Relaxed structures from a DFT study of these cases:
- S in place of one Ti atom 1.3 Å below the Al-terminated γ-TiAl(110) surface; indices of the four-atom cell
- S in place of one Ti atom 4.2 Å below the Al-terminated γ-TiAl(110) surface; indices of the four-atom cell

They can include metastable forms, forms that only their symmetry keeps from distorting, and reference structures, such as a clean host or a free molecule. Many lattices were held, and may come from another functional. Learned potentials proposed many of the starting structures, and made any amorphous part.

A slab (30 Al, 1 S and 23 Ti atoms), relaxed in rev-vdW-DF2 with the first 18 atoms held:
54
Lattice="8.5959 0 0 -2.7507 7.9604 0 0 0 24.7" pbc="T T F"
Al 4.298 0 5.5
Al -0.459 1.327 5.5
Al 3.381 2.654 5.5
Al -1.375 3.98 5.5
Al 2.464 5.307 5.5
Al -2.292 6.634 5.5
Ti 1.92 0.663 6.904
Ti 5.759 1.99 6.904
Ti 1.003 3.317 6.904
Ti 4.842 4.644 6.904
Ti 0.086 5.97 6.904
Ti 3.925 7.297 6.904
Al 4.298 0 8.307
Al -0.459 1.327 8.307
Al 3.381 2.654 8.307
Al -1.375 3.98 8.307
Al 2.464 5.307 8.307
Al -2.292 6.634 8.307
Ti 1.924 0.662 9.718
Ti 5.764 1.989 9.737
Ti 1.004 3.316 9.742
Ti 4.841 4.643 9.739
Ti 0.081 5.969 9.722
Ti 3.926 7.296 9.722
Al -0.446 1.328 11.114
Al 3.378 2.647 11.125
Al -1.366 3.984 11.129
Al 2.456 5.296 11.121
Al 6.307 6.621 11.117
Al 1.545 7.957 11.113
Ti 1.91 0.648 12.494
Ti 5.81 1.997 12.505
Ti 4.813 4.623 12.521
Ti 0.101 5.962 12.527
Ti 3.918 7.285 12.473
Ti 1.008 3.311 12.569
Al -0.435 1.304 13.913
Al 3.383 2.63 13.918
Al -1.36 3.984 13.94
Al 2.46 5.293 13.942
Al 6.304 6.614 13.912
Al 1.546 7.947 13.899
Ti 1.936 0.646 15.308
Ti 5.764 1.955 15.306
Ti 3.882 7.259 15.307
Ti 4.916 4.625 15.376
Ti 0.1 5.921 15.403
Al 4.315 0.019 16.609
Al 8.141 1.307 16.624
Al 3.415 2.644 16.648
Al 6.271 6.655 16.611
Al 2.653 5.279 16.733
Al 7.089 3.833 16.754
S 0.5 4.779 17.491

A slab (30 Al, 1 S and 23 Ti atoms), relaxed in rev-vdW-DF2 with the first 18 atoms held:
54
Lattice="8.5959 0 0 -2.7507 7.9604 0 0 0 24.7" pbc="T T F"
Al 4.298 0 5.5
Al -0.459 1.327 5.5
Al 3.381 2.654 5.5
Al -1.375 3.98 5.5
Al 2.464 5.307 5.5
Al -2.292 6.634 5.5
Ti 1.92 0.663 6.904
Ti 5.759 1.99 6.904
Ti 1.003 3.317 6.904
Ti 4.842 4.644 6.904
Ti 0.086 5.97 6.904
Ti 3.925 7.297 6.904
Al 4.298 0 8.307
Al -0.459 1.327 8.307
Al 3.381 2.654 8.307
Al -1.375 3.98 8.307
Al 2.464 5.307 8.307
Al -2.292 6.634 8.307
Ti 1.919 0.663 9.71
Ti 5.775 1.991 9.731
Ti 4.827 4.642 9.731
Ti 0.087 5.97 9.71
Ti 3.926 7.297 9.713
Ti 1.003 3.317 9.778
Al 4.284 0 11.105
Al -0.444 1.341 11.119
Al 3.368 2.656 11.124
Al -1.362 3.977 11.125
Al 2.45 5.291 11.119
Al -2.278 6.632 11.105
Ti 3.926 7.296 12.442
Ti 1.898 0.686 12.486
Ti 5.789 1.989 12.488
Ti 4.813 4.643 12.488
Ti 0.108 5.947 12.486
Ti 1.003 3.317 12.786
Al 8.059 1.281 13.888
Al 3.466 2.681 13.876
Al 7.136 3.952 13.876
Al 2.543 5.354 13.889
Al -2.235 6.658 13.885
Al 1.49 7.936 13.885
Ti 1.847 0.953 15.273
Ti 5.64 1.932 15.303
Ti 4.959 4.704 15.303
Ti 0.159 5.68 15.275
Ti 3.926 7.299 15.251
S 1.002 3.317 15.501
Al -2.17 6.718 16.57
Al 1.423 7.879 16.57
Al 7.974 1.298 16.691
Al 3.527 2.795 16.704
Al 7.07 3.842 16.706
Al 2.63 5.341 16.694

A slab (30 Al, 1 S and 23 Ti atoms), relaxed in rev-vdW-DF2 with the first 18 atoms held:
54
Lattice="8.5959 0 0 -2.7507 7.9604 0 0 0 24.7" pbc="T T F"
Al 4.298 0 5.5
Al -0.459 1.327 5.5
Al 3.381 2.654 5.5
Al -1.375 3.98 5.5
Al 2.464 5.307 5.5
Al -2.292 6.634 5.5
Ti 1.92 0.663 6.904
Ti 5.759 1.99 6.904
Ti 1.003 3.317 6.904
Ti 4.842 4.644 6.904
Ti 0.086 5.97 6.904
Ti 3.925 7.297 6.904
Al 4.298 0 8.307
Al -0.459 1.327 8.307
Al 3.381 2.654 8.307
Al -1.375 3.98 8.307
Al 2.464 5.307 8.307
Al -2.292 6.634 8.307
Ti 1.955 0.662 9.712
Ti 0.968 3.317 9.712
Ti 4.86 4.638 9.699
Ti 0.086 5.97 9.684
Ti 3.909 7.302 9.699
Ti 5.76 1.989 10.016
Al -0.367 1.339 11.077
Al 3.29 2.639 11.076
Al -1.301 4.037 11.096
Al 2.492 5.323 11.113
Al 6.277 6.616 11.114
Al 1.474 7.902 11.096
S 5.761 1.989 12.446
Ti 1.84 0.626 12.491
Ti 1.084 3.351 12.491
Ti 4.899 4.399 12.483
Ti 0.087 5.969 12.494
Ti 3.87 7.538 12.483
Al -0.343 1.333 13.933
Al 3.268 2.642 13.932
Al -1.285 4.055 13.914
Al 2.477 5.316 13.898
Al 6.293 6.62 13.898
Al 1.459 7.881 13.915
Ti 5.76 1.987 14.899
Ti 4.858 4.646 15.277
Ti 3.911 7.289 15.277
Ti 1.965 0.665 15.401
Ti 0.959 3.31 15.401
Ti 0.087 5.967 15.431
Al 4.378 0.058 16.612
Al 8.048 1.312 16.603
Al 3.472 2.664 16.603
Al 7.143 3.916 16.611
Al 2.52 5.309 16.634
Al 6.25 6.626 16.634
